Relaxed surfaces of Nd4Si4O5N6 (P213)

Miller indices refer to the conventional cell with roughly a = 10.2 Å. A slab's termination, or an adsorbate's site, needn't be the most stable one. Unless it was free, the lattice is the bulk crystal's, which may come from another functional.

A (310) slab (96 N, 64 Nd, 80 O and 64 Si atoms), relaxed in r2SCAN with the first 178 atoms held:
304
Lattice="10.1743 0 0 0 32.1739 0 0 0 31.6414" pbc="T T F"
O 2.715 1.501 12.015
Si 4.131 24.279 12.012
N 0.359 6.064 12.129
N 7.389 10.749 12.139
N 4.728 11.41 12.079
O 1.214 28.138 12.101
Si 3.359 18.728 12.315
Si 1.453 4.77 12.418
Nd 3.309 13.354 12.44
N 7.872 5.499 12.477
O 9.129 0.462 12.564
Si 3.634 10.201 12.624
O 2.181 11.027 12.62
O 7.268 19.538 12.587
Si 8.721 20.364 12.583
O 4.042 30.103 12.643
N 2.785 25.066 12.729
Nd 8.396 17.212 12.767
Si 6.54 25.795 12.788
Si 8.447 11.838 12.892
O 6.301 2.427 13.106
N 9.815 19.156 13.127
N 2.302 19.816 13.067
N 5.447 24.501 13.078
Si 9.218 6.286 13.194
O 7.802 29.065 13.191
O 1.045 14.246 13.331
Si 5.347 16.535 13.336
O 7.994 25.132 13.281
N 4.418 17.976 13.403
Nd 9.441 27.113 13.361
N 5.909 32.016 13.405
Nd 4.277 6.876 13.497
O 8.961 7.914 13.48
O 7.46 13.086 13.516
N 8.596 21.806 13.489
N 4.266 15.247 13.632
N 0.67 23.392 13.565
Nd 0.81 1.586 13.715
O 5.475 21.404 13.653
N 6.02 27.102 13.771
O 4.699 4.581 13.899
Nd 0.733 9.49 13.873
Nd 3.171 21.864 13.944
Nd 1.778 29.925 13.892
Si 4.828 30.807 13.941
N 1.579 4.16 14.008
Nd 1.916 16.526 14.016
Si 1.728 24.646 13.984
Si 0.956 19.617 14.113
N 4.154 9.745 14.195
N 9.241 11.168 14.229
Si 6.043 1.296 14.311
Nd 7.003 4.387 14.408
N 6.666 16.753 14.416
Si 6.815 28.44 14.44
O 9.786 16.332 14.525
Si 9.915 22.28 14.484
Nd 6.865 23.162 14.532
Nd 8.258 31.222 14.48
Nd 5.82 11.423 14.551
Nd 5.897 19.327 14.709
N 0.933 25.985 14.653
N 9.353 5.666 14.792
O 0.388 31.683 14.771
O 2.373 7.827 14.908
O 3.873 12.999 14.944
Nd 9.365 14.037 14.927
N 5.757 29.695 14.859
N 3.508 31.281 14.935
N 9.505 2.937 15.021
N 0.822 21.071 15.019
Si 0.26 4.378 15.088
O 6.132 6.667 15.093
Nd 4.354 25.974 15.063
O 2.907 27.955 15.143
Si 4.131 14.627 15.23
O 2.715 24.022 15.233
N 4.728 1.757 15.297
O 1.214 18.486 15.318
N 0.359 28.586 15.346
N 7.389 1.097 15.357
Si 3.359 9.076 15.532
Si 1.453 27.292 15.636
Nd 3.309 3.701 15.657
N 7.872 28.021 15.695
Si 3.634 0.549 15.841
O 2.181 1.375 15.837
O 7.268 9.886 15.804
Si 8.721 10.712 15.8
O 9.129 22.984 15.781
N 2.785 15.414 15.947
O 4.042 20.451 15.86
Nd 8.396 7.559 15.984
Si 6.54 16.143 16.006
Si 8.447 2.185 16.109
N 9.815 9.503 16.345
N 2.302 10.164 16.285
N 5.447 14.849 16.295
O 6.301 24.949 16.323
O 7.802 19.412 16.409
Si 9.218 28.808 16.412
O 1.045 4.594 16.549
O 7.994 15.479 16.498
Si 5.347 6.883 16.553
N 4.418 8.324 16.621
Nd 9.441 17.461 16.578
N 5.909 22.363 16.622
O 7.46 3.434 16.733
N 8.596 12.154 16.706
Nd 4.277 29.397 16.714
O 8.961 30.436 16.697
N 4.266 5.595 16.85
N 0.67 13.74 16.782
O 5.475 11.752 16.871
Nd 0.81 24.108 16.932
N 6.02 17.45 16.989
Nd 1.778 20.272 17.109
O 4.699 27.102 17.116
Nd 0.733 32.012 17.09
Nd 1.916 6.874 17.234
Nd 3.171 12.212 17.161
Si 1.728 14.994 17.202
Si 4.828 21.155 17.158
N 1.579 26.682 17.226
Si 0.956 9.965 17.331
N 4.154 0.093 17.412
N 9.241 1.516 17.447
Si 6.043 23.818 17.528
N 6.666 7.101 17.633
Nd 7.003 26.908 17.625
O 9.786 6.68 17.743
Si 9.915 12.627 17.701
Nd 6.865 13.51 17.75
Si 6.815 18.788 17.657
Nd 8.258 21.57 17.697
Nd 5.82 1.771 17.769
Nd 5.897 9.675 17.926
N 0.933 16.332 17.87
O 0.388 22.031 17.988
N 9.353 28.188 18.009
Nd 9.365 4.385 18.144
N 5.757 20.043 18.077
O 2.373 30.349 18.126
O 3.873 3.347 18.162
N 0.822 11.419 18.236
N 3.508 21.629 18.153
N 9.505 25.459 18.238
Nd 4.354 16.322 18.281
Si 0.26 26.9 18.306
O 6.132 29.189 18.31
Si 4.131 4.974 18.447
O 2.907 18.303 18.361
O 1.214 8.834 18.536
O 2.715 14.37 18.45
N 4.728 24.279 18.514
N 0.359 18.933 18.564
N 7.389 23.618 18.574
Si 3.359 31.597 18.75
Si 1.453 17.639 18.853
N 7.872 18.369 18.912
Nd 3.309 26.223 18.874
O 7.268 0.234 19.022
Si 8.721 1.06 19.017
O 9.129 13.331 18.999
O 4.042 10.799 19.078
Si 3.634 23.07 19.059
O 2.181 23.897 19.055
N 2.785 5.761 19.164
Si 6.54 6.491 19.223
Nd 8.396 30.081 19.202
Si 8.447 24.707 19.326
N 2.302 0.512 19.502
N 5.447 5.197 19.512
O 6.301 15.296 19.541
O 7.802 9.76 19.626
Si 9.218 19.156 19.629
N 9.815 32.025 19.562
N 4.146 29.344 7.852
Nd 5.623 30.761 8.159
O 3.859 0.266 8.449
O 2.355 27.067 8.51
O 6.398 25.945 8.684
O 8.059 3.409 8.844
Si 3.306 28.332 8.896
Si 4.141 1.705 9.04
O 7.179 29.161 9.348
N 5.764 1.942 9.371
Si 6.607 3.369 9.435
O 3.831 7.575 9.514
Nd 8.342 26.716 9.497
N 3.03 2.674 9.712
Si 8.519 29.841 9.913
Si 5.417 26.129 9.971
N 4.484 27.6 10.028
N 2.318 29.304 9.966
O 7.966 6.495 10.079
O 6.514 12.291 10.131
N 9.662 28.698 10.128
N 0.759 0.861 10.343
N 5.905 9.498 10.28
N 8.563 31.423 10.301
Nd 4.121 16.54 10.484
N 4.312 24.959 10.476
O 5.43 31.114 10.456
N 6.178 4.43 10.609
Nd 9.195 4.518 10.554
Si 4.796 8.278 10.622
Nd 0.892 11.522 10.619
Nd 2.978 31.401 10.591
Si 1.757 2.126 10.744
Nd 1.879 7.516 10.671
Nd 2.228 26.331 10.658
N 1.541 13.678 10.802
O 4.656 14.502 10.859
O 9.938 25.615 10.88
Si 0.931 29.222 10.903
Si 6.063 11.024 11.029
N 4.287 19.236 10.974
Si 6.814 5.957 11.145
O 0.278 9.183 11.185
N 6.741 26.416 11.201
Si 9.953 31.987 11.21
Nd 6.81 0.525 11.312
Nd 8.022 8.701 11.297
Nd 6.991 14.108 11.348
N 0.956 3.486 11.405
Nd 5.501 20.975 11.37
Nd 5.701 28.861 11.497
N 5.718 7.126 11.601
N 9.152 15.304 11.668
N 3.48 8.717 11.787
N 9.493 12.599 11.819
Si 0.225 14.13 11.819
O 2.496 17.322 11.808
N 0.789 30.71 11.766
Nd 4.317 3.467 11.906
O 2.906 5.443 11.936
O 6.127 16.463 11.856
O 3.871 22.639 11.859
Nd 9.347 23.731 11.859
O 7.993 5.818 19.705
Nd 9.405 7.794 19.735
Nd 4.26 19.704 19.782
O 8.958 20.796 19.783
O 7.583 26.113 19.834
O 1.04 26.971 19.785
Si 5.313 29.305 19.822
N 4.406 30.836 19.822
N 8.567 2.544 19.854
N 5.876 12.725 19.875
N 0.631 4.135 20.04
N 4.065 28.13 19.974
Nd 0.614 14.574 20.145
N 6.043 7.775 20.237
Nd 2.935 2.56 20.345
Nd 1.723 10.736 20.33
Nd 0.413 22.459 20.272
Nd 1.904 29.326 20.294
Si 4.865 11.448 20.432
N 1.653 17.019 20.44
O 5.365 2.078 20.456
Si 1.727 5.304 20.496
Si 0.976 0.237 20.612
Si 6.018 14.212 20.739
N 9.374 24.199 20.668
O 4.85 17.82 20.762
O 9.743 28.932 20.783
N 6.629 29.757 20.839
Si 6.844 9.135 20.897
Si 9.884 2.982 21.019
Nd 6.966 3.745 20.97
N 1.091 6.831 21.033
Nd 7.315 17.104 20.983
Nd 5.979 31.913 21.023
Nd 4.108 6.743 21.088
Nd 8.065 12.034 21.05
O 0.343 12.321 21.186
N 9.399 18.476 21.165
Nd 9.208 26.894 21.158
N 5.846 10.4 21.298
N 3.476 12.012 21.341
N 0.818 1.763 21.362
N 4.575 14.737 21.514
O 1.426 31.144 21.511
O 2.879 4.766 21.562
N 9.571 15.834 21.614
Si 3.432 13.593 21.728
N 7.405 14.131 21.675
Si 0.33 17.306 21.671
N 8.117 8.587 21.929
O 8.919 3.686 22.127
Nd 3.255 16.719 22.144
Si 1.52 7.892 22.207
N 0.677 9.319 22.27
O 2.091 14.274 22.293
Si 9.228 9.556 22.602
Si 8.394 15.103 22.745
O 2.972 7.852 22.798
O 1.31 17.49 22.958
O 7.442 16.368 23.131
O 8.947 10.995 23.193
Nd 0.536 12.674 23.483
N 9.233 14.091 23.789

A (211) slab (72 N, 48 Nd, 60 O and 48 Si atoms), relaxed in r2SCAN with the first 135 atoms held:
228
Lattice="14.3886 0 0 0 17.6224 0 0 0 31.6414" pbc="T T F"
O 9.988 1.162 12.048
Si 8.405 1.696 11.985
N 3.924 14.915 11.973
Nd 1.873 10.598 12.101
Nd 12.461 10.686 12.132
O 0.242 16.055 12.139
N 0.862 4.53 12.159
N 11.925 15.862 12.189
Si 13.545 4.478 12.361
Nd 10.737 6.09 12.396
N 4.752 9.988 12.381
O 7.997 9.185 12.605
O 7.743 11.972 12.596
O 7.194 16.055 12.558
N 13.234 0.683 12.73
O 2.4 12.91 12.737
O 12.108 13.105 12.806
Nd 9.701 16.472 12.823
N 2.762 8.167 12.878
Si 4.457 8.375 12.885
Si 13.235 16.625 12.945
N 6.867 4.53 13.086
Si 9.581 8.948 13.088
Nd 1.724 0.216 13.212
Nd 0.054 13.745 13.214
Nd 5.525 0.216 13.306
N 2.288 2.533 13.385
Nd 7.194 6.901 13.529
N 7.73 1.759 13.552
N 5.093 2.533 13.707
N 10.256 10.404 13.669
Nd 9.709 12.775 13.731
Nd 11.574 1.997 13.841
Si 6.702 3.074 13.961
Nd 6.412 10.598 13.99
N 13.255 4.418 14.051
O 5.597 12.91 14.128
O 10.55 4.307 14.216
O 0.684 7.23 14.194
N 9.421 7.633 14.183
Si 1.894 8.375 14.346
N 1.31 9.988 14.343
Si 3.597 2.992 14.356
O 3.597 4.702 14.356
N 5.294 8.167 14.371
Nd 3.597 14.542 14.356
O 3.597 16.95 14.356
N 12.893 10.292 14.451
N 13.42 16.166 14.565
O 10.243 0.224 14.673
Nd 1.091 4.812 14.837
O 10.108 15.059 14.888
Si 11.945 4.877 15.022
Si 11.284 10.352 15.046
N 11.76 6.557 15.13
Si 0 10.751 15.1
N 0.186 12.431 15.207
N 8.029 13.507 15.332
N 1.37 14.915 15.264
Si 6.335 13.444 15.531
O 1.197 0.045 15.604
O 7.075 3.311 15.574
Si 10.44 7.57 15.551
Si 0.351 16.226 15.661
O 5.878 0.045 15.81
Nd 8.277 1.027 15.808
O 7.194 6.098 15.799
N 2.735 8.167 15.818
Si 4.441 8.375 15.835
O 10.911 11.793 15.807
N 5.497 14.915 15.83
N 3.411 2.533 15.975
Nd 13.552 7.871 16.012
Si 8.898 14.822 16.018
O 12.389 1.356 16.067
N 11.118 9.041 16.127
Si 1.211 13.444 16.139
Nd 11.628 16.56 16.098
O 2.794 12.91 16.202
Nd 9.067 4.724 16.254
Nd 5.267 4.812 16.286
N 4.73 9.988 16.343
O 7.436 10.181 16.293
N 8.056 16.279 16.312
Nd 3.543 0.216 16.55
N 11.946 4.114 16.534
Si 6.351 16.226 16.514
O 0.549 6.098 16.749
O 0 10.181 16.712
O 0.803 3.311 16.758
O 9.594 7.036 16.891
N 6.04 12.431 16.884
N 9.956 2.292 17.032
Si 11.651 2.501 17.039
O 4.913 7.23 16.96
Nd 2.506 10.598 16.976
Si 6.04 10.751 17.099
Si 2.386 3.074 17.241
N 14.062 16.279 17.239
Nd 7.249 7.871 17.367
Nd 8.918 11.964 17.365
Nd 12.719 11.964 17.459
N 9.482 14.281 17.538
Nd 0 1.027 17.682
N 0.535 13.507 17.706
N 3.062 4.53 17.823
Nd 2.515 6.901 17.884
N 12.287 14.281 17.861
Nd 4.379 13.745 17.995
Nd 13.606 4.724 18.144
Si 13.896 14.822 18.115
N 6.061 16.166 18.205
O 7.878 1.356 18.347
N 2.227 1.759 18.336
O 12.791 7.036 18.282
O 3.355 16.055 18.37
N 12.489 2.292 18.525
Si 9.088 2.501 18.5
N 8.504 4.114 18.497
Nd 10.791 8.668 18.509
O 10.791 11.076 18.509
Si 10.791 14.741 18.509
O 10.791 16.45 18.509
N 5.699 4.418 18.605
N 6.226 10.292 18.719
O 3.048 11.972 18.826
O 2.913 9.185 19.042
Nd 8.285 16.56 18.99
Si 4.09 4.478 19.199
Si 4.751 16.625 19.175
N 4.565 0.683 19.283
Si 7.194 4.877 19.254
N 7.38 6.557 19.361
N 8.565 9.041 19.417
N 0.835 7.633 19.486
O 12.648 12.786 7.859
N 11.193 15.38 8.611
N 10.138 14.198 8.743
Si 11.765 13.746 8.773
O 0.412 15.229 8.808
Nd 0.064 12.648 9.273
Si 1.816 15.16 9.573
N 2.882 16.39 9.636
Nd 5.345 7.292 9.842
Nd 12.89 16.282 9.768
Nd 2.814 1.169 9.851
O 12.721 0.997 10.037
N 5.964 9.793 9.951
O 7.962 13.115 10.055
N 2.024 13.655 10.216
Si 9.074 14.34 10.154
Nd 10.754 2.461 10.33
O 3.105 10.031 10.268
N 12.595 13.745 10.321
N 5.711 16.182 10.341
N 6.37 5.159 10.396
N 8.594 15.918 10.356
O 3.29 6.275 10.459
Si 4.626 10.563 10.745
Nd 7.908 10.714 10.676
O 3.044 3.211 10.865
Si 4.154 16.205 10.852
Si 7.22 16.701 10.896
N 4.542 12.325 10.959
N 7.364 0.729 11.127
N 0.879 1.756 11.103
O 14.354 11.266 11.095
N 8.753 3.281 11.229
Si 13.548 1.63 11.335
Si 7.657 4.654 11.444
Si 3.304 13.397 11.377
Nd 1.431 6.724 11.479
O 3.707 0.096 11.635
N 12.68 3.119 11.623
N 9.962 13.989 11.636
O 13.001 5.846 11.657
O 8.622 5.98 11.675
Nd 6.371 13.846 11.726
Si 11.621 14.204 11.683
Si 1.738 3.088 11.88
Nd 4.661 4.697 11.855
N 10.772 8.565 11.865
O 5.248 7.192 12.045
O 8.432 11.804 19.627
Si 13.556 7.467 19.711
O 14.289 0.097 19.83
Si 3.227 1.732 19.759
Si 7.556 10.373 19.832
O 14.27 15.014 19.757
N 9.971 2.361 19.93
O 3.793 5.957 19.922
Nd 1.217 12.662 19.921
O 13.032 11.774 20.037
Nd 1.808 16.508 19.987
Si 11.635 2.233 20.064
N 12.705 8.941 20.104
Nd 6.425 1.878 20.185
Si 1.743 8.867 20.2
Si 13.624 10.276 20.228
N 10.733 14.373 20.177
N 3.806 3.207 20.295
O 9.899 6.887 20.266
Si 8.375 7.59 20.345
N 0.868 10.381 20.311
Nd 12.289 16.389 20.332
Nd 4.659 10.592 20.425
Nd 10.483 12.163 20.532
O 7.31 17.572 20.649
Nd 9.714 4.668 20.726
N 13.358 6.129 20.724
O 2.235 0.968 20.911
O 7.332 4.275 20.856
O 12.148 0.953 20.999
N 12.15 3.597 21.008
Si 13.343 4.664 21.336
N 6.822 10.433 21.331
Nd 0.053 1.715 21.419
Nd 5.652 6.309 21.598
Nd 2.187 5.799 21.65
N 2.242 8.213 21.713
N 7.594 7.725 21.831
O 0.296 4.033 21.979
N 5.033 8.599 22.16
Si 3.474 9.081 22.426
O 3.261 10.659 22.36
Si 6.76 9.129 22.469
O 3.894 5.708 22.826
O 7.075 9.444 23.971

A (201) slab (72 N, 48 Nd, 60 O and 48 Si atoms), relaxed in r2SCAN:
228
Lattice="10.1743 0 0 0 22.7504 0 0 0 28.9306" pbc="T T F"
O 1.004 18.731 7.806
N 8.849 16.804 7.949
O 6.36 20.737 7.906
Si 0.457 0.768 8.011
Nd 1.88 4.313 8.049
Nd 6.843 18.506 8.032
N 5.54 9.372 8.118
N 3.795 3.13 8.208
N 8.13 4.315 8.334
Nd 0.886 12.624 8.262
O 5.264 16.929 8.33
O 9.606 4.854 8.421
N 3.102 12.305 8.367
Nd 3.053 17.204 8.508
O 0.894 2.248 8.621
Si 10.016 17.876 8.632
Si 6.665 8.474 8.83
Si 8.678 15.414 8.812
N 9.51 22.709 8.897
Nd 3.335 1.021 8.971
O 9.198 11.507 8.994
N 6.621 6.817 9.083
O 7.312 14.703 9.184
N 2.495 15.061 9.175
O 8.987 19.075 9.184
Nd 0.66 20.681 9.212
Si 7.05 5.202 9.446
Nd 9.305 7.014 9.425
N 0.432 9.121 9.42
Nd 4.276 10.478 9.497
N 9.906 14.546 9.524
Si 6.063 21.014 9.481
Si 3.141 13.47 9.596
Si 4.238 3.769 9.74
O 3.038 8.378 9.793
N 7.936 9.066 9.785
N 0.833 17.157 9.813
Si 9.315 10.112 9.858
N 4.7 22.006 9.88
O 7.464 1.499 10.046
N 2.983 4.98 9.972
N 5.906 19.346 10.037
Nd 9.242 3.126 10.148
Si 1.079 15.482 10.098
Si 8.401 0.154 10.23
N 5.717 4.471 10.225
O 1.756 12.899 10.444
Si 1.564 8.439 10.484
Nd 5.642 15.674 10.48
N 7.381 21.573 10.455
N 4.443 13.665 10.642
O 2.15 22.134 10.574
O 8.172 5.327 10.719
O 3.973 17.403 10.748
O 3.965 2.412 10.764
N 0.989 6.824 10.818
Nd 4.608 7 10.77
Nd 8.413 12.918 10.908
O 6.212 11.585 11.038
Si 3.613 21.502 11.129
Si 1.862 5.427 11.196
Si 4.763 18.829 11.18
O 0.335 19.95 11.273
N 3.379 19.829 11.399
N 9.303 10.719 11.496
Nd 8.071 19.548 11.462
N 9.321 0.472 11.641
O 4.799 9.258 11.635
Nd 5.852 0.941 11.716
N 0.86 4.148 11.681
O 7.449 16.905 11.691
Si 5.331 12.775 11.801
O 1.219 15.532 11.757
Nd 1.755 18.073 11.862
N 1.609 9.181 12.036
Nd 7.076 9.548 12.068
N 6.58 13.827 12.375
O 2.882 5.835 12.487
Nd 6.93 4.631 12.579
O 6.381 7.193 12.551
Si 0.259 10.058 12.609
Nd 1.829 13.367 12.636
N 4.123 22.2 12.601
N 8.712 2.968 12.709
N 5.597 18.663 12.666
Nd 0.791 21.886 12.657
O 9.655 13.565 12.786
Nd 3.21 3.341 13.014
N 4.204 12.202 12.966
Si 8.803 1.297 13.071
O 5.503 2.785 13.109
Si 10.032 4.012 13.088
Si 6.675 17.422 13.101
Nd 3.418 9.884 13.406
Nd 9.347 15.838 13.411
O 0.948 11.275 13.531
O 9.059 20.524 13.496
O 9.229 5.401 13.567
Nd 0.871 7.094 13.591
N 9.55 8.944 13.583
O 7.342 0.734 13.663
N 2.36 1.248 13.823
N 0.411 18.167 13.831
N 5.968 16.103 13.895
Si 6.506 14.468 13.953
N 7.937 18.06 14.053
Si 3.401 22.689 14.056
Si 6.112 7.249 14.2
O 2.884 17.474 14.15
N 9.895 0.826 14.317
N 0.923 3.515 14.33
Si 9.263 19.104 14.344
Nd 4.131 19.643 14.262
O 7.48 10.475 14.386
O 2.393 21.375 14.545
N 6.01 5.585 14.6
N 4.808 8.275 14.614
Si 4.176 12.746 14.587
Si 1.025 1.851 14.731
Nd 9.218 12.207 14.669
O 7.971 14.376 14.78
Si 8.488 9.161 14.874
N 2.85 13.791 14.878
N 0.881 15.747 15.036
Si 1.419 17.382 14.977
N 7.447 7.853 15.108
N 5.498 13.684 15.099
N 4.463 0.156 15.348
Nd 5.959 2.006 15.34
O 2.254 8.366 15.267
O 4.142 3.699 15.363
O 3.972 11.327 15.434
O 6.035 20.576 15.399
Nd 4.26 16.012 15.52
Nd 8.505 21.967 15.524
Si 4.944 5.088 15.842
O 0.416 6.315 15.821
Si 1.588 14.429 15.83
Nd 8.297 5.759 15.916
Si 3.716 7.803 15.86
N 9.291 19.649 15.964
O 4.568 18.286 16.145
N 3.625 6.132 16.221
N 9.21 9.651 16.329
Nd 5.878 9.964 16.273
N 0.51 13.187 16.264
Nd 6.916 18.483 16.294
Si 5.346 21.792 16.321
O 1.293 1.907 16.379
O 7.969 3.265 16.444
Nd 1.843 4.469 16.352
N 1.493 18.024 16.556
Nd 1.988 22.303 16.863
N 6.696 22.669 16.895
Nd 6.842 13.778 17.069
Si 0.243 19.076 17.129
N 5.947 4.952 17.249
Nd 0.765 8.159 17.215
O 2.361 14.945 17.24
O 6.306 16.319 17.174
N 4.234 8.628 17.29
O 9.886 22.593 17.295
N 4.215 21.132 17.434
N 8.466 12.022 17.531
Nd 2.984 12.302 17.469
Si 6.949 3.673 17.734
O 5.422 11.9 17.658
Si 8.7 10.349 17.801
Si 9.85 13.022 17.751
O 1.125 20.265 17.893
Nd 3.325 18.932 18.022
N 6.076 2.276 18.113
Nd 9.695 2.101 18.161
O 3.085 3.773 18.211
O 9.052 6.688 18.167
O 9.061 14.447 18.183
N 9.53 18.186 18.288
Si 6.651 0.662 18.447
O 7.237 9.716 18.356
N 2.294 10.278 18.476
Nd 0.555 16.177 18.451
O 6.843 18.951 18.486
N 0.63 4.629 18.706
Si 3.314 8.947 18.701
Nd 4.155 5.974 18.782
Si 6.166 16.369 18.833
O 2.377 7.601 18.884
N 0.819 12.504 18.893
N 8.07 4.12 18.959
N 2.849 0.034 19.146
O 8.125 0.723 19.138
N 9.787 9.844 19.051
N 5.92 14.693 19.118
Si 4.228 21.738 19.073
Si 9.325 5.331 19.19
Si 8.228 18.381 19.335
Si 0.976 10.836 19.45
N 4.819 17.304 19.407
Nd 9.364 21.372 19.433
Nd 4.218 2.086 19.506
Si 1.962 3.899 19.484
N 5.52 22.729 19.511
Nd 5.747 11.169 19.718
O 3.9 12.775 19.746
O 2.225 17.147 19.747
N 1.534 2.283 19.848
N 7.582 16.789 19.756
O 4.111 20.344 19.936
Nd 8.422 8.079 19.959
N 4.423 9.141 20.033
Si 1.578 0.626 20.101
Si 3.591 16.437 20.118
O 5.981 6.852 20.31
Si 4.929 13.975 20.299
Nd 8.141 14.647 20.423
O 4.519 4.246 20.509
N 3.043 4.785 20.597
O 0.177 14.922 20.601
N 8.19 19.546 20.563
N 8.882 5.97 20.722
Nd 5.973 19.227 20.669
N 0.453 22.479 20.813
Nd 6.967 4.788 20.881
Si 5.545 8.333 20.92
Nd 1.756 13.345 20.899
O 1.272 11.113 21.024
N 3.762 15.047 20.982
O 6.091 13.12 21.125
